Relaxed structures: C2 Ni5Ge3(100) on F-43m BP(110)

2 cells of Ni5Ge3(100) on 6 of BP(110), with [001] along [1-10]; the film is strained by +2.0% and +1.8% in the plane and −1.8% along its normal. The learned potential PET-MAD placed the film on the substrate, for up to three pairs of terminations. DFT then relaxed up to 6 Å on each side of the interface, with the rest of the substrate held and the rest of the film rigid, and the same atoms of each slab alone.

The interface (84 B, 36 Ge, 60 Ni and 84 P atoms), relaxed in r2SCAN+rVV10:
264
Lattice="6.4021 0 0 0 13.5809 0 0 0 48" pbc="T T F"
P 0.001 1.087 6.612
P 3.201 1.087 6.612
P 0.001 5.614 6.612
P 3.201 5.614 6.612
P 0.001 10.141 6.612
P 3.201 10.141 6.612
B 1.602 2.029 7.082
B 4.803 2.029 7.082
B 1.602 6.556 7.082
B 4.803 6.556 7.082
B 1.602 11.083 7.082
B 4.803 11.083 7.082
B 0 0.004 8.33
B 3.201 0.004 8.33
B 0 4.531 8.33
B 3.201 4.531 8.33
B 0 9.058 8.33
B 3.201 9.058 8.33
P 1.601 3.427 8.353
P 4.802 3.427 8.353
P 1.601 7.954 8.353
P 4.802 7.954 8.353
P 1.601 12.481 8.353
P 4.802 12.481 8.353
P 0.001 1.128 9.95
P 3.202 1.128 9.95
B 1.602 2.262 9.963
B 4.803 2.262 9.963
P 0.001 5.655 9.95
P 3.202 5.655 9.95
B 1.602 6.789 9.963
B 4.803 6.789 9.963
P 0.001 10.182 9.95
P 3.202 10.182 9.95
B 1.602 11.316 9.963
B 4.803 11.316 9.963
B 0 0 11.557
B 3.201 0 11.557
P 1.601 3.395 11.557
P 4.802 3.395 11.557
B 0 4.527 11.557
B 3.201 4.527 11.557
P 1.601 7.922 11.557
P 4.802 7.922 11.557
B 0 9.054 11.557
B 3.201 9.054 11.557
P 1.601 12.449 11.557
P 4.802 12.449 11.557
P 0 1.132 13.157
P 3.201 1.132 13.157
B 1.601 2.264 13.157
B 4.802 2.264 13.157
P 0 5.659 13.157
P 3.201 5.659 13.157
B 1.601 6.79 13.157
B 4.802 6.79 13.157
P 0 10.186 13.157
P 3.201 10.186 13.157
B 1.601 11.317 13.157
B 4.802 11.317 13.157
B 0 0 14.758
B 3.201 0 14.758
P 1.601 3.395 14.758
P 4.802 3.395 14.758
B 0 4.527 14.758
B 3.201 4.527 14.758
P 1.601 7.922 14.758
P 4.802 7.922 14.758
B 0 9.054 14.758
B 3.201 9.054 14.758
P 1.601 12.449 14.758
P 4.802 12.449 14.758
P 0 1.132 16.358
P 3.201 1.132 16.358
B 1.601 2.264 16.358
B 4.802 2.264 16.358
P 0 5.659 16.358
P 3.201 5.659 16.358
B 1.601 6.79 16.358
B 4.802 6.79 16.358
P 0 10.186 16.358
P 3.201 10.186 16.358
B 1.601 11.317 16.358
B 4.802 11.317 16.358
B 0 0 17.959
B 3.201 0 17.959
P 1.601 3.395 17.959
P 4.802 3.395 17.959
B 0 4.527 17.959
B 3.201 4.527 17.959
P 1.601 7.922 17.959
P 4.802 7.922 17.959
B 0 9.054 17.959
B 3.201 9.054 17.959
P 1.601 12.449 17.959
P 4.802 12.449 17.959
P 0 1.132 19.559
P 3.201 1.132 19.559
B 1.601 2.264 19.559
B 4.802 2.264 19.559
P 0 5.659 19.559
P 3.201 5.659 19.559
B 1.601 6.79 19.559
B 4.802 6.79 19.559
P 0 10.186 19.559
P 3.201 10.186 19.559
B 1.601 11.317 19.559
B 4.802 11.317 19.559
B 0 0 21.16
B 3.201 0 21.16
P 1.601 3.395 21.16
P 4.802 3.395 21.16
B 0 4.527 21.16
B 3.201 4.527 21.16
P 1.601 7.922 21.16
P 4.802 7.922 21.16
B 0 9.054 21.16
B 3.201 9.054 21.16
P 1.601 12.449 21.16
P 4.802 12.449 21.16
B 4.799 11.308 22.733
P 0.003 1.147 22.75
P 3.196 1.146 22.759
B 1.598 2.28 22.757
B 4.8 2.272 22.769
P 3.204 5.651 22.776
P 6.397 5.651 22.783
B 1.601 6.778 22.759
B 4.8 6.785 22.778
P 3.2 10.178 22.754
P 6.399 10.175 22.76
B 1.6 11.31 22.76
B 0.001 0.005 24.324
B 3.197 0.005 24.345
P 1.599 12.461 24.349
P 4.808 12.475 24.288
P 1.598 3.402 24.371
P 4.795 3.386 24.398
B 3.198 4.526 24.394
B 6.39 4.527 24.411
P 1.599 7.904 24.356
P 4.793 7.902 24.404
B 0 9.029 24.361
B 3.203 9.043 24.354
B 4.84 11.321 25.821
P 0.015 1.109 25.941
B 1.587 2.235 25.926
P 0.016 10.218 25.912
P 3.23 10.253 25.895
B 1.612 11.311 25.928
P 3.184 1.104 25.976
B 4.801 2.192 25.982
P 3.16 5.634 26.038
P 6.369 5.665 26.049
B 1.582 6.761 25.967
B 4.767 6.776 26.06
P 4.879 12.468 27.349
P 1.645 8.111 27.35
B 3.219 9.162 27.441
B 6.358 9.16 27.5
B 3.209 13.452 27.489
B 0.086 13.56 27.505
P 1.477 3.26 27.58
P 4.718 3.354 27.555
B 3.101 4.397 27.559
B 6.349 4.48 27.601
P 4.779 8.072 27.586
P 1.62 12.339 27.591
Ni 0.711 1.565 28.977
Ni 3.794 11.813 29.052
Ni 3.065 2.957 29.215
Ni 3.882 5.318 29.178
Ni 0.602 8.205 29.173
Ni 2.808 9.531 29.433
Ni 5.827 10.34 29.39
Ge 2.873 0.637 29.481
Ni 5.762 3.63 29.482
Ge 6.188 5.911 29.484
Ge 2.513 7.038 29.699
Ge 5.848 12.927 29.698
Ni 4.721 7.778 29.79
Ni 1.502 11.713 29.798
Ni 5.023 1.478 30.437
Ni 1.789 4.775 30.476
Ge 0.935 9.566 31.093
Ge 4.133 10.496 31.078
Ni 0.962 0.309 31.15
Ge 0.847 2.696 31.15
Ge 4.033 3.74 31.198
Ni 3.72 12.918 31.23
Ni 0.686 7.092 31.302
Ni 3.799 6.1 31.49
Ni 2.979 1.739 31.843
Ni 6.105 4.747 31.831
Ni 3.037 8.512 31.802
Ni 6.224 11.556 31.817
Ge 5.161 0.545 32.59
Ge 5.163 7.536 32.568
Ge 1.913 12.411 32.611
Ge 1.861 5.669 32.683
Ni 0.891 1.566 33.286
Ni 0.897 8.452 33.282
Ni 4.106 11.536 33.27
Ni 4.12 4.712 33.383
Ge 6.199 3.626 33.949
Ge 2.986 2.667 34.004
Ge 2.998 9.476 33.976
Ge 6.185 10.444 33.96
Ni 3.098 0.322 34.093
Ni 6.328 5.993 34.097
Ni 3.098 7.112 34.093
Ni 6.328 12.784 34.097
Ni 5.318 1.455 34.815
Ni 2.137 4.854 34.84
Ni 5.318 8.246 34.815
Ni 2.137 11.644 34.84
Ni 1.122 2.601 35.557
Ni 4.356 3.715 35.559
Ni 1.122 9.391 35.557
Ni 4.356 10.505 35.559
Ge 1.265 0.239 35.69
Ge 4.464 6.077 35.672
Ge 1.265 7.03 35.69
Ge 4.464 12.868 35.672
Ni 3.38 1.391 36.384
Ni 0.187 4.941 36.396
Ni 3.38 8.181 36.384
Ni 0.187 11.732 36.396
Ge 5.53 2.395 37.045
Ge 2.329 3.886 37.048
Ge 5.53 9.185 37.045
Ge 2.329 10.677 37.048
Ni 1.284 1.374 37.769
Ni 4.471 4.969 37.754
Ni 1.284 8.165 37.769
Ni 4.471 11.759 37.754
Ge 3.39 0.282 38.519
Ge 0.188 6.036 38.523
Ge 3.39 7.072 38.519
Ge 0.188 12.826 38.523
Ni 3.534 2.706 38.639
Ni 0.287 3.622 38.635
Ni 3.534 9.497 38.639
Ni 0.287 10.413 38.635
Ni 2.376 4.981 39.146
Ni 2.376 11.771 39.146
Ni 5.587 1.32 39.153
Ni 5.587 8.111 39.153
Ni 1.411 0.569 40.12
Ni 4.605 5.718 40.118
Ni 1.411 7.36 40.12
Ni 4.605 12.508 40.118
Ge 1.774 2.872 40.389
Ge 4.988 3.424 40.43
Ge 1.774 9.662 40.389
Ge 4.988 10.214 40.43
Ni 3.724 1.348 40.781
Ni 0.522 4.951 40.79
Ni 3.724 8.139 40.781
Ni 0.522 11.741 40.79
Ge 5.859 0.374 41.419
Ge 2.659 5.908 41.419
Ge 5.859 7.165 41.419
Ge 2.659 12.698 41.419

The strained slab of C2 Ni5Ge3(100) alone (36 Ge and 60 Ni atoms), relaxed in r2SCAN+rVV10:
96
Lattice="6.4021 0 0 0 13.5809 0 0 0 25.6" pbc="T T F"
Ni 0.623 1.361 6.626
Ni 3.826 4.972 6.632
Ni 0.624 8.151 6.626
Ni 3.826 11.763 6.633
Ge 2.721 0.329 6.949
Ge 2.721 7.119 6.949
Ge 5.927 5.998 6.95
Ge 5.927 12.788 6.95
Ni 2.715 2.736 7.08
Ni 5.905 3.588 7.083
Ni 2.715 9.526 7.08
Ni 5.905 10.378 7.083
Ni 4.842 1.337 7.74
Ni 1.637 4.976 7.736
Ni 4.842 8.128 7.74
Ni 1.637 11.766 7.736
Ge 0.95 2.716 8.621
Ge 4.149 3.612 8.626
Ge 0.95 9.507 8.621
Ge 4.148 10.402 8.626
Ni 0.647 0.307 8.76
Ni 3.815 6.02 8.769
Ni 0.647 7.098 8.761
Ni 3.814 12.81 8.769
Ni 2.98 1.579 9.42
Ni 6.169 4.763 9.413
Ni 2.98 8.369 9.42
Ni 6.169 11.553 9.413
Ge 5.115 0.596 10.089
Ge 1.903 5.7 10.1
Ge 5.115 7.386 10.09
Ge 1.902 12.491 10.101
Ni 0.858 1.635 10.791
Ni 4.059 4.69 10.798
Ni 0.858 8.426 10.792
Ni 4.059 11.48 10.798
Ge 2.964 2.672 11.514
Ge 6.164 3.648 11.495
Ge 2.964 9.462 11.514
Ge 6.163 10.439 11.495
Ni 3.074 0.324 11.612
Ni 6.304 5.995 11.616
Ni 3.074 7.114 11.612
Ni 6.304 12.785 11.616
Ni 5.293 1.457 12.334
Ni 5.293 8.248 12.334
Ni 2.113 4.856 12.359
Ni 2.113 11.646 12.359
Ni 1.097 2.603 13.076
Ni 4.331 3.717 13.078
Ni 1.097 9.393 13.076
Ni 4.331 10.507 13.078
Ge 1.24 0.241 13.209
Ge 4.44 6.079 13.191
Ge 1.24 7.032 13.209
Ge 4.44 12.87 13.191
Ni 3.356 1.393 13.904
Ni 0.162 4.943 13.915
Ni 3.356 8.183 13.904
Ni 0.162 11.734 13.915
Ge 5.506 2.397 14.564
Ge 2.304 3.888 14.568
Ge 5.506 9.187 14.564
Ge 2.304 10.679 14.568
Ni 1.26 1.376 15.289
Ni 4.446 4.971 15.273
Ni 1.26 8.166 15.289
Ni 4.446 11.761 15.273
Ge 3.365 0.284 16.038
Ge 0.164 6.037 16.042
Ge 3.365 7.074 16.038
Ge 0.164 12.828 16.042
Ni 3.509 2.708 16.158
Ni 0.263 3.624 16.154
Ni 3.509 9.499 16.158
Ni 0.263 10.415 16.154
Ni 5.562 1.322 16.673
Ni 2.351 4.982 16.665
Ni 5.562 8.112 16.673
Ni 2.351 11.773 16.665
Ni 1.386 0.571 17.639
Ni 4.581 5.72 17.638
Ni 1.386 7.362 17.639
Ni 4.581 12.51 17.638
Ge 1.75 2.873 17.909
Ge 4.964 3.426 17.949
Ge 1.75 9.664 17.909
Ge 4.964 10.216 17.949
Ni 3.7 1.35 18.301
Ni 0.497 4.953 18.31
Ni 3.7 8.141 18.301
Ni 0.497 11.743 18.31
Ge 5.834 0.376 18.938
Ge 2.635 5.91 18.938
Ge 5.834 7.167 18.938
Ge 2.635 12.7 18.938

The interface (84 B, 36 Ge, 60 Ni and 84 P atoms), relaxed in r2SCAN+rVV10:
264
Lattice="6.4021 0 0 0 13.5809 0 0 0 50.4" pbc="T T F"
P 0.001 1.087 7.585
P 3.201 1.087 7.585
P 0.001 5.614 7.585
P 3.201 5.614 7.585
P 0.001 10.141 7.585
P 3.201 10.141 7.585
B 1.602 2.029 8.056
B 4.803 2.029 8.056
B 1.602 6.556 8.056
B 4.803 6.556 8.056
B 1.602 11.083 8.056
B 4.803 11.083 8.056
B 0 0.004 9.303
B 3.201 0.004 9.303
P 1.601 3.427 9.326
P 4.802 3.427 9.326
B 0 4.531 9.303
B 3.201 4.531 9.303
P 1.601 7.954 9.326
P 4.802 7.954 9.326
B 0 9.058 9.303
B 3.201 9.058 9.303
P 1.601 12.481 9.326
P 4.802 12.481 9.326
P 0.001 1.128 10.924
P 3.202 1.128 10.924
B 1.602 2.262 10.936
B 4.803 2.262 10.936
P 0.001 5.655 10.924
P 3.202 5.655 10.924
B 1.602 6.789 10.936
B 4.803 6.789 10.936
P 0.001 10.182 10.924
P 3.202 10.182 10.924
B 1.602 11.316 10.936
B 4.803 11.316 10.936
B 0 0 12.53
B 3.201 0 12.53
P 1.601 3.395 12.53
P 4.802 3.395 12.53
B 0 4.527 12.53
B 3.201 4.527 12.53
P 1.601 7.922 12.53
P 4.802 7.922 12.53
B 0 9.054 12.53
B 3.201 9.054 12.53
P 1.601 12.449 12.53
P 4.802 12.449 12.53
P 0 1.132 14.13
P 3.201 1.132 14.13
B 1.601 2.264 14.13
B 4.802 2.264 14.13
P 0 5.659 14.13
P 3.201 5.659 14.13
B 1.601 6.79 14.13
B 4.802 6.79 14.13
P 0 10.186 14.13
P 3.201 10.186 14.13
B 1.601 11.317 14.13
B 4.802 11.317 14.13
B 0 0 15.731
B 3.201 0 15.731
P 1.601 3.395 15.731
P 4.802 3.395 15.731
B 0 4.527 15.731
B 3.201 4.527 15.731
P 1.601 7.922 15.731
P 4.802 7.922 15.731
B 0 9.054 15.731
B 3.201 9.054 15.731
P 1.601 12.449 15.731
P 4.802 12.449 15.731
P 0 1.132 17.331
P 3.201 1.132 17.331
B 1.601 2.264 17.331
B 4.802 2.264 17.331
P 0 5.659 17.331
P 3.201 5.659 17.331
B 1.601 6.79 17.331
B 4.802 6.79 17.331
P 0 10.186 17.331
P 3.201 10.186 17.331
B 1.601 11.317 17.331
B 4.802 11.317 17.331
B 0 0 18.932
B 3.201 0 18.932
P 1.601 3.395 18.932
P 4.802 3.395 18.932
B 0 4.527 18.932
B 3.201 4.527 18.932
P 1.601 7.922 18.932
P 4.802 7.922 18.932
B 0 9.054 18.932
B 3.201 9.054 18.932
P 1.601 12.449 18.932
P 4.802 12.449 18.932
P 0 1.132 20.532
P 3.201 1.132 20.532
B 1.601 2.264 20.532
B 4.802 2.264 20.532
P 0 5.659 20.532
P 3.201 5.659 20.532
B 1.601 6.79 20.532
B 4.802 6.79 20.532
P 0 10.186 20.532
P 3.201 10.186 20.532
B 1.601 11.317 20.532
B 4.802 11.317 20.532
B 0 0 22.133
B 3.201 0 22.133
P 1.601 3.395 22.133
P 4.802 3.395 22.133
B 0 4.527 22.133
B 3.201 4.527 22.133
P 1.601 7.922 22.133
P 4.802 7.922 22.133
B 0 9.054 22.133
B 3.201 9.054 22.133
P 1.601 12.449 22.133
P 4.802 12.449 22.133
B 4.798 2.26 23.746
P 3.199 5.645 23.742
P 6.4 5.648 23.728
B 1.599 6.777 23.716
B 4.796 6.776 23.719
P 3.196 10.199 23.728
P 6.398 10.198 23.72
B 1.598 11.33 23.734
B 4.798 11.33 23.72
P 0 1.132 23.757
P 3.197 1.133 23.753
B 1.599 2.268 23.76
B 6.389 4.513 25.328
P 1.592 7.92 25.293
P 4.782 7.932 25.291
B 3.187 9.05 25.307
B 6.39 9.039 25.285
P 1.599 12.457 25.349
P 4.795 12.455 25.321
B 0.004 0.009 25.381
B 3.196 0.018 25.376
P 1.602 3.397 25.39
P 4.802 3.376 25.363
B 3.206 4.516 25.363
B 1.577 6.768 26.846
P 6.37 5.693 26.879
B 4.768 6.817 26.87
P 3.172 10.14 26.941
P 6.389 10.155 26.88
B 1.581 11.259 26.898
B 4.788 11.271 26.861
P 0.036 1.149 27.03
P 3.211 1.145 27.03
B 1.609 2.287 27.043
B 4.827 2.254 26.992
P 3.184 5.681 26.954
B 0.037 9.003 28.434
P 4.849 12.465 28.375
B 6.37 4.643 28.491
P 1.514 7.775 28.509
P 4.787 7.969 28.513
B 3.074 8.963 28.508
P 1.63 12.355 28.507
B 3.225 13.474 28.542
P 4.787 3.438 28.566
P 1.577 3.539 28.63
B 3.208 4.563 28.57
B 0.056 13.523 28.554
Ge 5.128 6.02 29.886
Ni 1.038 10.192 29.861
Ni 0.997 6.151 30.08
Ge 5.243 11.066 30.131
Ni 3.846 9.161 30.339
Ni 4.368 2.44 30.445
Ni 0.3 3.568 30.42
Ni 0.809 12.634 30.489
Ge 6.319 1.212 30.631
Ge 3.089 0.302 30.677
Ni 3.26 4.873 30.678
Ge 6.344 8.557 31.104
Ni 2.954 11.446 31.087
Ge 2.785 7.128 31.17
Ni 2.084 2.331 31.663
Ni 2.095 9.279 32.035
Ni 5.157 12.494 31.957
Ni 5.533 5.356 32.064
Ge 1.338 4.587 32.362
Ni 4.2 1.219 32.532
Ni 4.469 8.037 32.475
Ni 0.787 0.288 32.632
Ge 4.183 3.559 32.559
Ni 0.889 7.019 32.583
Ge 1.035 11.448 32.551
Ge 4.237 10.429 32.763
Ni 0.041 2.74 33.207
Ni 3.254 5.752 33.247
Ni 0.02 9.437 33.356
Ni 3.141 12.569 33.35
Ge 2.194 1.53 33.972
Ge 5.373 6.667 34.086
Ge 2.15 8.247 34.097
Ge 5.333 13.539 34.089
Ni 4.354 2.473 34.714
Ni 1.131 5.62 34.656
Ni 1.11 12.505 34.749
Ni 4.343 9.186 34.757
Ge 0.038 3.619 35.41
Ge 3.238 4.571 35.431
Ge 0.038 10.409 35.41
Ge 3.238 11.361 35.431
Ni 3.351 0.141 35.544
Ni 0.179 1.26 35.547
Ni 3.351 6.931 35.544
Ni 0.179 8.05 35.547
Ni 2.39 2.399 36.291
Ni 5.57 5.798 36.266
Ni 2.39 9.19 36.291
Ni 5.57 12.588 36.266
Ni 4.608 3.538 37.009
Ni 1.374 4.652 37.007
Ni 4.608 10.329 37.009
Ni 1.374 11.443 37.007
Ge 1.517 0.223 37.14
Ge 4.717 1.176 37.122
Ge 1.517 7.014 37.14
Ge 4.717 7.966 37.122
Ni 0.424 2.263 37.846
Ni 3.624 5.914 37.816
Ni 0.424 9.053 37.846
Ni 3.624 12.705 37.816
Ge 2.554 3.287 38.513
Ge 5.768 4.912 38.497
Ge 2.554 10.078 38.513
Ge 5.768 11.702 38.497
Ni 4.709 2.308 39.216
Ni 1.535 5.913 39.227
Ni 4.709 9.098 39.216
Ni 1.535 12.703 39.227
Ge 3.587 0.203 39.942
Ni 3.79 4.608 39.938
Ge 3.587 6.993 39.942
Ni 3.79 11.399 39.938
Ge 0.428 1.193 39.996
Ni 0.587 3.61 39.968
Ge 0.428 7.983 39.996
Ni 0.587 10.4 39.968
Ni 5.993 5.806 40.72
Ni 5.993 12.596 40.72
Ni 2.69 2.399 40.755
Ni 2.69 9.189 40.755
Ni 4.795 1.305 41.505
Ni 4.795 8.096 41.505
Ni 1.842 0.102 41.619
Ni 1.842 6.892 41.619
Ge 5.033 3.624 41.684
Ge 1.922 4.506 41.743
Ge 5.033 10.415 41.684
Ge 1.922 11.296 41.743
Ni 0.605 2.353 42.093
Ni 4.047 5.746 42.133
Ni 0.605 9.144 42.093
Ni 4.047 12.536 42.133
Ge 6.213 0.152 42.846
Ge 6.213 6.943 42.846

The strained slab of C2 Ni5Ge3(100) alone (36 Ge and 60 Ni atoms), relaxed in r2SCAN+rVV10:
96
Lattice="6.4021 0 0 0 13.5809 0 0 0 26.88" pbc="T T F"
Ge 4.891 4.7 6.82
Ge 4.891 11.491 6.821
Ni 4.051 2.472 7.62
Ni 0.623 5.85 7.58
Ni 4.051 9.263 7.621
Ni 0.622 12.641 7.579
Ge 2.73 0.282 7.96
Ge 6.042 1.201 8.028
Ge 2.731 7.072 7.962
Ge 6.042 7.991 8.028
Ni 2.88 4.709 8.141
Ni 2.88 11.501 8.141
Ni 6.21 3.514 8.252
Ni 6.211 10.304 8.251
Ni 1.957 2.4 8.929
Ni 1.957 9.19 8.929
Ni 5.095 5.806 8.981
Ni 5.096 12.595 8.983
Ni 4.072 1.205 9.714
Ge 4.272 3.614 9.744
Ni 4.072 7.996 9.715
Ge 4.272 10.404 9.744
Ni 0.885 0.154 9.763
Ge 1.115 4.565 9.769
Ni 0.884 6.944 9.763
Ge 1.115 11.355 9.77
Ni 6.385 2.44 10.505
Ni 3.162 5.682 10.493
Ni 6.385 9.231 10.505
Ni 3.162 12.472 10.494
Ge 2.136 1.495 11.185
Ge 5.32 6.729 11.206
Ge 2.136 8.286 11.185
Ge 5.32 13.52 11.206
Ni 4.273 2.51 11.87
Ni 1.074 5.666 11.894
Ni 4.273 9.301 11.871
Ni 1.074 12.456 11.894
Ge 6.391 3.608 12.571
Ge 3.189 4.561 12.592
Ge 6.391 10.399 12.571
Ge 3.189 11.351 12.592
Ni 3.301 0.13 12.705
Ni 0.13 1.25 12.708
Ni 3.301 6.921 12.705
Ni 0.13 8.04 12.708
Ni 5.521 5.787 13.427
Ni 5.521 12.578 13.427
Ni 2.341 2.389 13.452
Ni 2.341 9.179 13.452
Ni 4.559 3.528 14.17
Ni 1.325 4.642 14.168
Ni 4.559 10.318 14.17
Ni 1.325 11.433 14.168
Ge 1.468 0.213 14.302
Ge 4.668 1.166 14.284
Ge 1.468 7.003 14.302
Ge 4.668 7.956 14.284
Ni 0.375 2.252 15.007
Ni 3.574 5.904 14.977
Ni 0.375 9.043 15.007
Ni 3.574 12.694 14.977
Ge 2.505 3.277 15.674
Ge 5.719 4.901 15.658
Ge 2.505 10.068 15.674
Ge 5.719 11.692 15.658
Ni 4.66 2.298 16.378
Ni 1.486 5.903 16.388
Ni 4.66 9.088 16.378
Ni 1.486 12.693 16.388
Ge 3.538 0.192 17.103
Ni 0.537 3.599 17.129
Ni 3.741 4.598 17.099
Ge 3.538 6.983 17.103
Ni 0.537 10.39 17.129
Ni 3.741 11.388 17.099
Ge 0.378 1.183 17.157
Ge 0.378 7.973 17.157
Ni 2.641 2.388 17.917
Ni 5.944 5.795 17.881
Ni 2.641 9.179 17.917
Ni 5.944 12.586 17.881
Ni 4.746 1.295 18.666
Ni 4.746 8.085 18.666
Ni 1.792 0.091 18.78
Ge 4.984 3.614 18.845
Ni 1.792 6.882 18.78
Ge 4.984 10.404 18.845
Ge 1.873 4.495 18.904
Ge 1.873 11.286 18.904
Ni 0.556 2.343 19.254
Ni 3.998 5.736 19.294
Ni 0.556 9.133 19.254
Ni 3.998 12.526 19.294
Ge 6.163 0.142 20.007
Ge 6.163 6.932 20.007
